Relaxed structures from a DFT study of an adatom of K on free-standing monolayer phosphorene

They can include metastable forms and reference structures, such as a clean host or a free molecule. Learned potentials proposed many of the starting structures, and made any amorphous part.

A slab (KP144, charge +1), relaxed in r2SCAN+rVV10:
145
Lattice="19.7268 0 0 0 27.5215 0 0 0 18" pbc="T T F"
P 1.645 7.288 6.644
P 4.934 7.282 6.648
P 14.793 7.282 6.648
P 18.082 7.289 6.643
P 9.864 8.747 6.637
P 0 8.758 6.626
P 3.293 8.755 6.629
P 6.58 8.75 6.634
P 13.147 8.75 6.634
P 16.435 8.755 6.629
P 1.646 11.88 6.614
P 4.935 11.879 6.618
P 8.221 11.879 6.622
P 11.506 11.879 6.622
P 14.792 11.879 6.618
P 18.081 11.88 6.614
P 0 13.349 6.614
P 3.291 13.35 6.616
P 16.436 13.349 6.616
P 6.579 13.35 6.621
P 9.863 13.351 6.622
P 13.148 13.35 6.62
P 1.647 16.472 6.627
P 4.937 16.476 6.631
P 8.221 16.482 6.635
P 11.505 16.482 6.635
P 14.79 16.476 6.631
P 18.08 16.472 6.626
P 0 17.939 6.645
P 3.291 17.943 6.648
P 16.436 17.943 6.647
P 13.15 17.951 6.65
P 1.648 2.717 6.664
P 4.933 2.693 6.692
P 8.221 2.684 6.704
P 11.507 2.684 6.704
P 14.794 2.692 6.693
P 18.08 2.716 6.666
P 0 4.183 6.651
P 3.3 4.176 6.659
P 6.581 4.158 6.681
P 9.864 4.155 6.686
P 13.147 4.157 6.68
P 16.428 4.175 6.66
P 8.22 7.276 6.652
P 11.507 7.276 6.652
P 6.577 17.95 6.65
P 9.863 17.954 6.652
P 1.656 21.04 6.657
P 18.071 21.039 6.657
P 4.939 21.065 6.675
P 8.221 21.073 6.684
P 11.506 21.073 6.684
P 14.788 21.065 6.675
P 0 22.494 6.654
P 3.288 22.525 6.686
P 6.577 22.542 6.7
P 9.863 22.544 6.704
P 13.15 22.542 6.7
P 16.44 22.524 6.686
P 1.649 25.648 6.683
P 4.935 25.639 6.71
P 8.221 25.638 6.72
P 11.505 25.638 6.72
P 14.793 25.639 6.709
P 18.079 25.649 6.682
P 0.001 27.109 6.674
P 3.294 27.113 6.703
P 6.578 27.109 6.716
P 9.864 27.11 6.721
P 13.149 27.108 6.715
P 16.433 27.114 6.703
P 0.001 0.472 8.735
P 0 5.015 8.735
P 3.288 5.012 8.744
P 16.44 5.012 8.743
P 1.645 6.482 8.738
P 4.934 6.479 8.746
P 14.794 6.479 8.745
P 18.082 6.482 8.738
P 0 9.594 8.709
P 3.289 9.592 8.711
P 6.576 9.59 8.717
P 9.864 9.588 8.719
P 13.151 9.589 8.716
P 16.438 9.592 8.711
P 1.645 11.062 8.705
P 4.934 11.06 8.709
P 8.221 11.058 8.712
P 11.506 11.058 8.712
P 14.793 11.06 8.708
P 18.082 11.062 8.705
P 0 14.166 8.705
P 3.289 14.168 8.707
P 6.578 14.17 8.711
P 9.863 14.172 8.713
P 13.149 14.17 8.711
P 16.437 14.168 8.707
P 1.644 15.635 8.709
P 4.932 15.638 8.714
P 8.22 15.641 8.718
P 11.507 15.641 8.718
P 14.794 15.638 8.713
P 18.083 15.635 8.708
P 0 18.741 8.742
P 3.291 18.745 8.745
P 16.436 18.745 8.745
P 6.577 18.753 8.749
P 13.15 18.753 8.749
P 1.644 20.21 8.742
P 18.083 20.21 8.742
P 0 23.302 8.747
P 18.09 24.776 8.749
P 3.28 0.429 8.787
P 6.573 0.413 8.805
P 9.864 0.411 8.812
P 13.154 0.413 8.804
P 16.447 0.427 8.788
P 1.655 1.92 8.765
P 4.934 1.891 8.794
P 8.219 1.884 8.804
P 11.508 1.884 8.804
P 14.794 1.89 8.795
P 18.072 1.918 8.767
P 6.575 5.005 8.761
P 9.864 5.003 8.766
P 13.153 5.005 8.761
P 8.22 6.473 8.751
P 11.507 6.473 8.75
P 9.864 18.756 8.751
P 4.931 20.22 8.756
P 8.219 20.226 8.764
P 11.508 20.226 8.764
P 14.796 20.219 8.756
P 3.297 23.327 8.789
P 6.576 23.342 8.802
P 9.864 23.342 8.805
P 13.152 23.342 8.801
P 16.431 23.328 8.788
P 1.637 24.775 8.75
P 4.93 24.813 8.8
P 8.219 24.816 8.812
P 11.508 24.815 8.811
P 14.798 24.813 8.799
K 0.009 26.057 11.386

A slab (KP144, net moment 1 μB), relaxed in r2SCAN+rVV10:
145
Lattice="19.7268 0 0 0 27.5215 0 0 0 18" pbc="T T F"
P 1.639 2.713 6.709
P 4.93 2.698 6.73
P 8.22 2.696 6.735
P 11.51 2.698 6.729
P 14.802 2.712 6.709
P 18.083 2.743 6.667
P 0.009 4.199 6.7
P 3.289 4.172 6.722
P 6.576 4.166 6.731
P 9.864 4.166 6.731
P 13.151 4.172 6.722
P 16.432 4.199 6.7
P 1.643 7.299 6.729
P 4.93 7.293 6.736
P 8.22 7.29 6.739
P 11.51 7.293 6.736
P 14.797 7.299 6.729
P 18.083 7.303 6.723
P 0.001 8.77 6.733
P 3.289 8.765 6.739
P 6.576 8.76 6.743
P 9.864 8.76 6.743
P 13.152 8.765 6.739
P 16.439 8.77 6.733
P 1.651 21.036 6.75
P 14.789 21.035 6.75
P 18.083 21.024 6.741
P 0 22.493 6.72
P 16.44 22.493 6.72
P 1.644 25.629 6.718
P 4.93 25.634 6.742
P 8.22 25.634 6.749
P 11.509 25.634 6.741
P 14.796 25.629 6.719
P 18.083 25.633 6.669
P 0.001 27.096 6.675
P 3.284 27.103 6.725
P 6.575 27.104 6.74
P 9.865 27.104 6.74
P 13.155 27.103 6.724
P 16.439 27.096 6.675
P 1.643 11.884 6.753
P 4.931 11.883 6.757
P 8.22 11.883 6.759
P 11.509 11.883 6.758
P 14.797 11.884 6.754
P 18.083 11.884 6.751
P 0 13.352 6.759
P 3.287 13.352 6.763
P 6.576 13.352 6.766
P 9.864 13.352 6.766
P 13.153 13.352 6.763
P 16.44 13.352 6.759
P 1.645 16.463 6.768
P 4.933 16.468 6.774
P 8.22 16.471 6.777
P 11.507 16.468 6.775
P 14.795 16.463 6.769
P 18.083 16.461 6.765
P 0 17.929 6.764
P 3.287 17.934 6.772
P 6.575 17.939 6.778
P 9.865 17.939 6.778
P 13.153 17.934 6.773
P 16.44 17.929 6.764
P 4.931 21.055 6.77
P 8.22 21.056 6.773
P 11.508 21.055 6.77
P 3.283 22.519 6.757
P 6.575 22.525 6.768
P 9.865 22.525 6.768
P 13.157 22.518 6.757
P 3.279 0.41 8.82
P 6.573 0.41 8.832
P 9.867 0.409 8.832
P 13.161 0.41 8.819
P 16.452 0.442 8.764
P 19.715 0.443 8.764
P 1.644 1.891 8.814
P 4.927 1.878 8.826
P 8.22 1.879 8.83
P 11.513 1.879 8.825
P 14.797 1.891 8.814
P 18.084 1.917 8.774
P 3.282 4.995 8.818
P 6.574 4.99 8.823
P 9.866 4.99 8.823
P 13.158 4.995 8.818
P 16.444 5.002 8.809
P 19.723 5.002 8.809
P 1.642 6.467 8.823
P 4.929 6.46 8.826
P 8.22 6.458 8.827
P 11.511 6.46 8.826
P 14.798 6.467 8.823
P 18.083 6.472 8.82
P -0.001 9.58 8.836
P 3.286 9.579 8.837
P 6.575 9.578 8.837
P 9.865 9.578 8.837
P 13.154 9.579 8.837
P 16.441 9.58 8.836
P 1.642 11.049 8.844
P 4.931 11.047 8.845
P 8.22 11.046 8.845
P 11.509 11.047 8.845
P 14.798 11.049 8.845
P 18.083 11.05 8.844
P 0.005 23.324 8.821
P 16.434 23.325 8.821
P 1.627 24.817 8.824
P 4.925 24.826 8.842
P 8.22 24.827 8.848
P 11.515 24.826 8.841
P 14.812 24.817 8.825
P 18.083 24.772 8.766
P -0.001 14.168 8.859
P 3.286 14.169 8.859
P 6.575 14.169 8.86
P 9.864 14.169 8.86
P 13.154 14.168 8.86
P 16.441 14.168 8.859
P 1.642 15.637 8.863
P 4.93 15.638 8.864
P 8.22 15.639 8.865
P 11.51 15.638 8.865
P 14.798 15.637 8.863
P 18.083 15.637 8.863
P -0.001 18.756 8.861
P 3.285 18.762 8.866
P 6.574 18.766 8.869
P 9.865 18.766 8.869
P 13.155 18.762 8.866
P 16.441 18.756 8.861
P 1.639 20.228 8.854
P 4.928 20.234 8.864
P 8.22 20.236 8.866
P 11.512 20.234 8.864
P 14.801 20.228 8.854
P 18.083 20.224 8.851
P 3.281 23.355 8.851
P 6.573 23.357 8.857
P 9.867 23.357 8.857
P 13.159 23.355 8.85
K 18.085 26.712 11.333

A slab (KP144, charge +1), relaxed in HSE06:
145
Lattice="19.7035 0 0 0 27.4992 0 0 0 18" pbc="T T F"
P 1.643 7.289 6.64
P 4.928 7.283 6.642
P 8.211 7.277 6.644
P 11.493 7.277 6.644
P 14.776 7.283 6.643
P 18.061 7.289 6.64
P 6.571 8.75 6.63
P 9.852 8.747 6.631
P 13.133 8.75 6.631
P 0 8.757 6.627
P 3.288 8.755 6.628
P 16.416 8.755 6.629
P 1.643 11.868 6.619
P 4.928 11.868 6.619
P 8.211 11.868 6.62
P 11.493 11.868 6.62
P 14.776 11.868 6.62
P 18.061 11.868 6.619
P 0 13.337 6.62
P 3.286 13.337 6.62
P 6.57 13.338 6.621
P 9.852 13.339 6.621
P 13.134 13.338 6.621
P 16.418 13.337 6.62
P 1.645 16.447 6.629
P 18.059 16.447 6.629
P 4.931 16.452 6.632
P 8.212 16.459 6.634
P 11.492 16.459 6.634
P 14.773 16.452 6.632
P 0 17.914 6.64
P 3.286 17.918 6.643
P 6.569 17.927 6.645
P 9.852 17.93 6.647
P 13.135 17.926 6.646
P 16.417 17.918 6.643
P 1.656 21.009 6.65
P 0 22.462 6.635
P 1.644 2.725 6.659
P 4.926 2.699 6.683
P 8.211 2.689 6.688
P 11.493 2.689 6.688
P 14.777 2.698 6.684
P 18.06 2.725 6.66
P 0 4.193 6.652
P 3.296 4.182 6.658
P 6.572 4.162 6.671
P 9.852 4.159 6.672
P 13.132 4.162 6.671
P 16.408 4.181 6.659
P 4.933 21.038 6.667
P 8.212 21.046 6.672
P 11.492 21.046 6.672
P 14.771 21.038 6.668
P 18.048 21.009 6.65
P 3.283 22.497 6.674
P 6.569 22.514 6.685
P 9.852 22.517 6.688
P 13.135 22.514 6.686
P 16.421 22.497 6.675
P 1.646 25.627 6.678
P 4.928 25.618 6.695
P 8.211 25.617 6.701
P 11.493 25.617 6.701
P 14.776 25.618 6.696
P 18.057 25.628 6.678
P 0 27.087 6.671
P 3.29 27.092 6.693
P 6.57 27.088 6.699
P 9.852 27.088 6.701
P 13.134 27.088 6.699
P 16.414 27.092 6.694
P 0 0.477 8.717
P 1.655 1.923 8.744
P 18.049 1.923 8.744
P 0 5.02 8.726
P 3.284 5.015 8.731
P 6.568 5.006 8.74
P 9.852 5.002 8.742
P 13.136 5.005 8.741
P 16.42 5.015 8.731
P 1.644 6.486 8.724
P 4.93 6.479 8.727
P 8.211 6.473 8.729
P 11.492 6.473 8.729
P 14.774 6.479 8.728
P 18.06 6.486 8.724
P 0 9.585 8.701
P 3.285 9.584 8.702
P 6.569 9.582 8.704
P 9.852 9.581 8.705
P 13.134 9.582 8.704
P 16.418 9.584 8.703
P 1.643 11.053 8.698
P 4.928 11.052 8.699
P 8.211 11.051 8.699
P 11.493 11.051 8.7
P 14.776 11.052 8.699
P 18.061 11.053 8.699
P 0 14.151 8.7
P 3.286 14.152 8.7
P 6.57 14.154 8.701
P 9.852 14.155 8.701
P 13.134 14.154 8.701
P 16.418 14.152 8.7
P 1.643 15.619 8.703
P 4.928 15.621 8.705
P 8.21 15.624 8.707
P 11.493 15.624 8.707
P 14.776 15.621 8.705
P 18.061 15.619 8.703
P 0 18.717 8.723
P 3.288 18.723 8.727
P 6.571 18.732 8.73
P 9.852 18.735 8.732
P 13.133 18.731 8.731
P 16.416 18.722 8.728
P 1.642 20.186 8.725
P 4.926 20.197 8.737
P 8.21 20.204 8.742
P 11.494 20.204 8.743
P 14.778 20.197 8.738
P 18.062 20.186 8.725
P 0 23.271 8.714
P 1.633 24.746 8.728
P 18.072 24.746 8.729
P 3.278 0.433 8.763
P 6.567 0.414 8.776
P 9.852 0.412 8.779
P 13.137 0.415 8.776
P 16.425 0.433 8.764
P 4.931 1.893 8.77
P 8.211 1.885 8.773
P 11.493 1.885 8.773
P 14.773 1.893 8.771
P 3.295 23.303 8.762
P 6.57 23.319 8.771
P 9.852 23.321 8.773
P 13.134 23.319 8.772
P 16.409 23.303 8.763
P 4.925 24.788 8.77
P 8.21 24.794 8.779
P 11.494 24.794 8.779
P 14.778 24.788 8.771
K 0.001 26.055 11.381

A slab (KP144, net moment 1 μB), relaxed in HSE06:
145
Lattice="19.7035 0 0 0 27.4992 0 0 0 18" pbc="T T F"
P 1.633 2.719 6.725
P 4.922 2.707 6.746
P 11.497 2.706 6.746
P 14.787 2.719 6.725
P 18.061 2.752 6.673
P 0.007 4.206 6.731
P 16.412 4.207 6.731
P 16.423 22.472 6.719
P 19.701 22.472 6.718
P 1.636 25.613 6.707
P 4.922 25.618 6.728
P 8.21 25.617 6.734
P 11.498 25.618 6.728
P 14.783 25.612 6.706
P 18.062 25.618 6.657
P 3.276 27.085 6.715
P 6.566 27.087 6.729
P 9.854 27.088 6.729
P 13.143 27.085 6.715
P 16.423 27.081 6.667
P 19.7 27.081 6.668
P 8.21 2.705 6.75
P 3.282 4.178 6.754
P 6.567 4.174 6.763
P 9.853 4.174 6.763
P 13.137 4.178 6.755
P 1.64 7.302 6.793
P 4.923 7.296 6.801
P 8.21 7.294 6.804
P 11.496 7.296 6.801
P 14.78 7.302 6.793
P 18.062 7.305 6.786
P 0 8.772 6.813
P 3.283 8.767 6.818
P 6.567 8.762 6.821
P 9.852 8.762 6.821
P 13.137 8.767 6.818
P 16.42 8.772 6.812
P 1.64 11.873 6.845
P 4.925 11.873 6.848
P 8.21 11.872 6.85
P 11.495 11.873 6.848
P 14.779 11.873 6.845
P 18.062 11.872 6.842
P -0.001 13.34 6.846
P 3.282 13.34 6.85
P 13.137 13.34 6.85
P 16.421 13.34 6.846
P 1.642 16.442 6.829
P 4.926 16.446 6.834
P 8.21 16.449 6.836
P 11.494 16.446 6.834
P 14.778 16.442 6.829
P 18.062 16.439 6.825
P -0.001 17.907 6.806
P 3.282 17.911 6.815
P 6.567 17.916 6.821
P 9.853 17.916 6.821
P 13.138 17.911 6.815
P 16.421 17.907 6.806
P 1.646 21.014 6.762
P 4.924 21.033 6.78
P 8.21 21.033 6.782
P 11.496 21.033 6.78
P 14.774 21.014 6.762
P 18.062 21.002 6.754
P 3.277 22.496 6.756
P 6.566 22.502 6.765
P 9.853 22.502 6.765
P 13.143 22.496 6.756
P 6.567 13.34 6.852
P 9.852 13.34 6.852
P 3.272 0.402 8.801
P 6.564 0.4 8.812
P 9.855 0.4 8.812
P 13.148 0.402 8.8
P 16.438 0.436 8.755
P 19.685 0.437 8.755
P 1.638 1.881 8.81
P 4.919 1.867 8.819
P 8.21 1.868 8.823
P 11.501 1.867 8.819
P 14.782 1.88 8.809
P 18.061 1.915 8.766
P 3.277 4.977 8.845
P 13.143 4.978 8.846
P 16.425 4.984 8.838
P 19.698 4.984 8.838
P 0.003 23.312 8.804
P 3.274 23.345 8.83
P 6.564 23.346 8.834
P 9.855 23.346 8.834
P 13.146 23.345 8.83
P 16.416 23.313 8.804
P 1.622 24.804 8.801
P 4.918 24.813 8.815
P 8.21 24.814 8.82
P 11.501 24.813 8.815
P 14.797 24.805 8.801
P 18.062 24.76 8.751
P 6.565 4.974 8.85
P 9.855 4.974 8.85
P 1.637 6.448 8.865
P 4.922 6.443 8.868
P 8.21 6.442 8.87
P 11.498 6.443 8.868
P 14.782 6.449 8.864
P 18.062 6.455 8.861
P -0.002 9.567 8.908
P 3.281 9.567 8.908
P 6.567 9.566 8.908
P 9.853 9.566 8.907
P 13.138 9.567 8.908
P 16.421 9.567 8.907
P 1.639 11.036 8.921
P 4.924 11.035 8.921
P 8.21 11.034 8.921
P 11.495 11.035 8.921
P 14.78 11.036 8.921
P 18.062 11.038 8.921
P -0.001 14.168 8.927
P 3.281 14.169 8.928
P 6.567 14.169 8.928
P 9.853 14.169 8.928
P 13.138 14.169 8.928
P 16.421 14.168 8.927
P 1.639 15.638 8.919
P 4.924 15.638 8.92
P 8.21 15.639 8.92
P 11.496 15.638 8.92
P 14.78 15.638 8.918
P 18.062 15.638 8.918
P -0.002 18.755 8.881
P 3.28 18.762 8.885
P 6.566 18.766 8.888
P 9.854 18.766 8.889
P 13.14 18.762 8.885
P 16.422 18.755 8.881
P 1.636 20.227 8.861
P 4.921 20.232 8.868
P 8.21 20.234 8.87
P 11.499 20.232 8.869
P 14.784 20.227 8.861
P 18.062 20.223 8.861
K 18.063 26.664 11.343

A slab (KP144, charge -1), relaxed in r2SCAN+rVV10:
145
Lattice="19.7268 0 0 0 27.5215 0 0 0 18" pbc="T T F"
P 1.635 2.705 6.733
P 14.808 2.706 6.73
P 18.085 2.735 6.684
P 0.007 4.191 6.725
P 3.286 4.164 6.75
P 13.157 4.164 6.747
P 16.437 4.191 6.724
P 18.085 7.297 6.748
P 18.085 25.626 6.688
P -0.001 27.09 6.693
P 16.444 27.089 6.69
P 4.927 2.692 6.759
P 8.221 2.69 6.764
P 11.516 2.692 6.757
P 6.575 4.158 6.759
P 9.868 4.158 6.758
P 1.641 7.294 6.756
P 4.928 7.289 6.765
P 8.221 7.287 6.767
P 11.515 7.29 6.763
P 14.802 7.295 6.754
P 0 8.765 6.766
P 3.286 8.76 6.771
P 6.575 8.755 6.774
P 9.867 8.755 6.773
P 13.157 8.761 6.77
P 16.443 8.765 6.765
P 1.642 11.884 6.792
P 4.93 11.884 6.796
P 8.222 11.884 6.797
P 11.513 11.884 6.796
P 14.801 11.884 6.792
P 18.085 11.884 6.79
P 0 13.353 6.803
P 3.285 13.352 6.807
P 6.576 13.352 6.809
P 9.867 13.352 6.809
P 13.158 13.352 6.806
P 16.444 13.353 6.803
P 1.643 16.467 6.824
P 4.931 16.471 6.829
P 8.222 16.475 6.83
P 11.512 16.471 6.829
P 14.8 16.466 6.824
P 18.085 16.463 6.82
P -0.001 17.932 6.82
P 3.285 17.936 6.829
P 6.575 17.94 6.836
P 9.868 17.94 6.836
P 13.158 17.936 6.83
P 16.444 17.932 6.82
P 1.648 21.035 6.808
P 14.795 21.034 6.807
P 18.085 21.024 6.798
P 4.929 21.056 6.83
P 8.222 21.056 6.832
P 11.514 21.056 6.829
P -0.001 22.491 6.768
P 3.28 22.517 6.812
P 6.575 22.522 6.824
P 9.868 22.522 6.824
P 13.164 22.517 6.811
P 16.444 22.491 6.767
P 1.64 25.623 6.754
P 4.928 25.629 6.784
P 8.221 25.629 6.793
P 11.515 25.629 6.782
P 14.803 25.622 6.752
P 3.281 27.095 6.759
P 6.575 27.097 6.778
P 9.868 27.096 6.777
P 13.162 27.095 6.755
P 16.456 0.438 8.796
P 19.712 0.437 8.8
P 1.638 1.886 8.849
P 14.805 1.886 8.845
P 18.084 1.914 8.81
P 13.163 4.987 8.849
P 16.448 4.992 8.847
P 19.721 4.992 8.848
P 18.085 24.778 8.811
P 3.275 0.408 8.858
P 6.573 0.409 8.869
P 9.871 0.409 8.868
P 13.168 0.408 8.855
P 4.923 1.875 8.86
P 8.222 1.876 8.863
P 11.52 1.875 8.858
P 3.28 4.987 8.852
P 6.574 4.985 8.853
P 9.87 4.985 8.852
P 1.638 6.457 8.856
P 4.927 6.452 8.857
P 8.222 6.451 8.857
P 11.516 6.452 8.855
P 14.804 6.457 8.854
P 18.085 6.463 8.854
P -0.001 9.573 8.879
P 3.285 9.573 8.875
P 6.575 9.572 8.872
P 9.868 9.571 8.871
P 13.158 9.572 8.874
P 16.444 9.573 8.878
P 1.641 11.041 8.887
P 4.93 11.039 8.884
P 8.222 11.038 8.882
P 11.513 11.039 8.884
P 14.802 11.04 8.887
P 18.085 11.042 8.889
P 0 14.163 8.914
P 3.285 14.164 8.911
P 6.576 14.165 8.908
P 9.867 14.165 8.908
P 13.158 14.164 8.911
P 16.444 14.162 8.913
P 1.641 15.632 8.922
P 4.93 15.632 8.92
P 8.222 15.633 8.918
P 11.513 15.632 8.919
P 14.802 15.632 8.923
P 18.085 15.632 8.924
P -0.002 18.758 8.927
P 3.283 18.764 8.928
P 6.575 18.767 8.93
P 9.869 18.767 8.93
P 13.16 18.764 8.929
P 16.445 18.758 8.927
P 1.637 20.23 8.922
P 4.927 20.234 8.928
P 8.222 20.235 8.928
P 11.517 20.234 8.928
P 14.806 20.23 8.922
P 18.085 20.227 8.923
P 0.003 23.331 8.879
P 16.44 23.331 8.878
P 3.275 23.363 8.908
P 6.573 23.363 8.912
P 9.871 23.363 8.912
P 13.168 23.364 8.907
P 1.622 24.825 8.877
P 4.923 24.83 8.892
P 8.222 24.83 8.898
P 11.52 24.83 8.891
P 14.821 24.825 8.875
K 18.072 26.721 11.316

A slab (KP144, charge -1), relaxed in r2SCAN+rVV10:
145
Lattice="19.7268 0 0 0 27.5215 0 0 0 18" pbc="T T F"
P 0 22.47 6.736
P 1.641 25.644 6.696
P 18.087 25.644 6.695
P 0 27.109 6.677
P 3.282 27.113 6.74
P 16.446 27.113 6.738
P 1.641 2.741 6.752
P 4.921 2.715 6.792
P 8.217 2.711 6.802
P 11.51 2.711 6.802
P 14.806 2.716 6.792
P 18.086 2.741 6.751
P 0 4.209 6.794
P 3.29 4.199 6.802
P 6.571 4.178 6.821
P 9.863 4.179 6.822
P 13.157 4.178 6.82
P 16.437 4.199 6.802
P 1.648 21.014 6.801
P 4.927 21.041 6.823
P 8.217 21.047 6.832
P 11.51 21.047 6.831
P 14.8 21.041 6.822
P 18.079 21.014 6.801
P 3.276 22.5 6.781
P 6.569 22.513 6.805
P 9.863 22.515 6.809
P 13.158 22.513 6.804
P 16.45 22.5 6.78
P 4.922 25.64 6.756
P 8.216 25.638 6.774
P 11.51 25.638 6.773
P 14.805 25.639 6.755
P 6.57 27.107 6.766
P 9.863 27.107 6.774
P 13.157 27.107 6.765
P 1.641 7.312 6.862
P 4.926 7.308 6.87
P 8.216 7.304 6.875
P 11.51 7.304 6.875
P 14.8 7.308 6.87
P 18.086 7.312 6.862
P 0 8.781 6.89
P 3.284 8.778 6.893
P 6.572 8.773 6.896
P 9.863 8.77 6.897
P 13.155 8.773 6.896
P 16.442 8.777 6.892
P 1.641 11.883 6.923
P 4.927 11.884 6.926
P 8.217 11.884 6.927
P 11.509 11.884 6.927
P 14.8 11.884 6.926
P 18.085 11.883 6.923
P 0 13.351 6.924
P 3.283 13.35 6.926
P 6.572 13.351 6.93
P 9.863 13.35 6.93
P 13.155 13.35 6.93
P 16.443 13.351 6.927
P 1.642 16.45 6.901
P 18.085 16.45 6.902
P 4.927 16.455 6.907
P 8.217 16.461 6.909
P 11.51 16.461 6.908
P 14.799 16.455 6.907
P 0 17.916 6.872
P 3.283 17.919 6.879
P 6.57 17.925 6.887
P 9.863 17.927 6.889
P 13.157 17.925 6.887
P 16.444 17.919 6.879
P 0 0.446 8.793
P 0 23.326 8.847
P 1.628 24.802 8.813
P 18.099 24.802 8.812
P 3.265 0.401 8.857
P 6.566 0.397 8.87
P 9.864 0.397 8.874
P 13.161 0.396 8.869
P 16.462 0.401 8.856
P 1.645 1.893 8.858
P 4.918 1.862 8.885
P 8.215 1.863 8.888
P 11.513 1.862 8.887
P 14.809 1.861 8.884
P 18.082 1.893 8.858
P 0 4.982 8.929
P 3.279 4.979 8.926
P 6.569 4.975 8.929
P 9.864 4.974 8.928
P 13.158 4.975 8.929
P 16.447 4.979 8.926
P 1.637 20.248 8.938
P 18.09 20.248 8.938
P 4.922 20.254 8.939
P 8.216 20.256 8.94
P 11.511 20.256 8.94
P 14.805 20.254 8.939
P 3.281 23.356 8.882
P 6.566 23.366 8.891
P 9.864 23.365 8.893
P 13.161 23.367 8.89
P 16.446 23.355 8.881
P 4.918 24.833 8.867
P 8.215 24.831 8.876
P 11.512 24.832 8.876
P 14.809 24.833 8.865
P 1.64 6.45 8.954
P 4.925 6.444 8.954
P 8.217 6.44 8.954
P 11.51 6.441 8.954
P 14.802 6.444 8.954
P 18.086 6.45 8.954
P 0 9.575 9.009
P 3.283 9.575 9.006
P 6.572 9.574 9.002
P 9.863 9.573 9
P 13.155 9.574 9.002
P 16.443 9.575 9.006
P 1.641 11.045 9.022
P 4.928 11.044 9.018
P 8.218 11.042 9.015
P 11.509 11.042 9.015
P 14.799 11.043 9.018
P 18.085 11.045 9.022
P 0 14.181 9.028
P 3.283 14.182 9.026
P 6.572 14.184 9.023
P 9.863 14.186 9.02
P 13.154 14.184 9.022
P 16.443 14.183 9.026
P 1.641 15.651 9.018
P 4.927 15.652 9.015
P 8.217 15.654 9.01
P 11.51 15.653 9.01
P 14.8 15.652 9.015
P 18.086 15.652 9.019
P 0 18.777 8.968
P 3.281 18.783 8.968
P 6.569 18.789 8.967
P 9.863 18.79 8.967
P 13.157 18.789 8.967
P 16.446 18.783 8.968
K -0.001 26.059 11.323

A slab (KP144, charge -1, net moment 2 μB), relaxed in r2SCAN+rVV10:
145
Lattice="19.7268 0 0 0 27.5215 0 0 0 18" pbc="T T F"
P 18.083 2.746 6.714
P 1.642 25.634 6.748
P 18.083 25.637 6.679
P 16.443 27.101 6.697
P 19.722 27.1 6.696
P 1.639 2.717 6.768
P 4.939 2.702 6.786
P 8.22 2.701 6.786
P 11.501 2.702 6.789
P 14.801 2.717 6.77
P 0.006 4.201 6.768
P 3.295 4.173 6.794
P 6.581 4.171 6.796
P 9.859 4.172 6.797
P 13.144 4.173 6.797
P 16.433 4.201 6.77
P 1.645 7.3 6.823
P 4.938 7.293 6.827
P 8.22 7.291 6.823
P 11.501 7.293 6.829
P 14.794 7.3 6.826
P 18.083 7.302 6.814
P 0.001 8.768 6.834
P 3.295 8.762 6.84
P 6.582 8.761 6.836
P 9.859 8.761 6.838
P 13.145 8.763 6.842
P 16.438 8.768 6.835
P 1.648 16.459 6.848
P 4.941 16.462 6.849
P 8.22 16.462 6.846
P 14.792 16.459 6.85
P 18.083 16.454 6.843
P -0.001 17.922 6.83
P 3.294 17.926 6.84
P 6.581 17.932 6.838
P 9.859 17.933 6.839
P 13.146 17.926 6.843
P 16.44 17.922 6.832
P 1.652 21.035 6.795
P 14.787 21.035 6.798
P 18.083 21.021 6.786
P 4.94 21.053 6.814
P 8.22 21.052 6.812
P 11.5 21.052 6.816
P 3.289 22.514 6.797
P 6.582 22.522 6.801
P 9.859 22.523 6.802
P 13.15 22.514 6.799
P 16.442 22.49 6.754
P 19.724 22.489 6.753
P 4.94 25.636 6.774
P 8.22 25.636 6.776
P 11.5 25.636 6.776
P 14.797 25.634 6.751
P 3.29 27.101 6.763
P 6.582 27.108 6.773
P 9.859 27.108 6.774
P 13.149 27.102 6.766
P 1.646 11.88 6.856
P 4.94 11.878 6.856
P 8.22 11.876 6.851
P 11.5 11.878 6.858
P 14.793 11.88 6.858
P 18.083 11.878 6.852
P 0 13.346 6.856
P 3.294 13.345 6.859
P 6.582 13.347 6.855
P 9.859 13.347 6.856
P 13.146 13.345 6.862
P 16.439 13.346 6.857
P 11.499 16.462 6.851
P 16.456 0.43 8.807
P 19.711 0.429 8.806
P 18.084 1.905 8.833
P 18.084 24.774 8.802
P 3.284 0.402 8.86
P 6.579 0.398 8.886
P 9.861 0.399 8.888
P 13.156 0.403 8.863
P 1.641 1.876 8.864
P 4.934 1.867 8.882
P 8.22 1.869 8.897
P 11.505 1.868 8.885
P 14.799 1.876 8.866
P 3.288 4.983 8.895
P 6.58 4.978 8.911
P 9.86 4.978 8.913
P 13.151 4.983 8.898
P 16.445 4.987 8.891
P 19.722 4.986 8.89
P 4.937 6.447 8.918
P 8.219 6.448 8.927
P 11.502 6.447 8.92
P 1.642 6.45 8.909
P 14.797 6.45 8.912
P 18.084 6.457 8.91
P 0 9.576 8.939
P 3.292 9.577 8.938
P 6.581 9.573 8.948
P 9.858 9.573 8.95
P 13.147 9.577 8.941
P 16.441 9.576 8.94
P 1.645 11.043 8.946
P 14.794 11.043 8.948
P 18.084 11.045 8.948
P 1.645 15.642 8.945
P 14.794 15.642 8.947
P 18.084 15.643 8.949
P 0 18.767 8.922
P 3.291 18.774 8.926
P 6.58 18.773 8.938
P 9.86 18.774 8.94
P 13.149 18.774 8.928
P 16.441 18.767 8.924
P 1.641 20.237 8.903
P 4.936 20.242 8.919
P 8.22 20.244 8.93
P 11.503 20.242 8.922
P 14.799 20.237 8.905
P 18.084 20.234 8.91
P 0.003 23.328 8.858
P 16.438 23.329 8.859
P 3.284 23.364 8.885
P 6.578 23.359 8.904
P 9.861 23.359 8.905
P 13.156 23.364 8.887
P 1.625 24.821 8.854
P 4.934 24.828 8.88
P 8.22 24.829 8.897
P 11.506 24.828 8.883
P 14.815 24.82 8.857
P 4.939 11.043 8.951
P 8.219 11.045 8.957
P 11.5 11.043 8.953
P 0 14.174 8.951
P 3.293 14.176 8.951
P 6.581 14.174 8.96
P 9.858 14.174 8.961
P 13.147 14.176 8.954
P 16.44 14.174 8.952
P 4.939 15.643 8.951
P 8.22 15.646 8.96
P 11.501 15.643 8.953
K 18.085 26.695 11.321
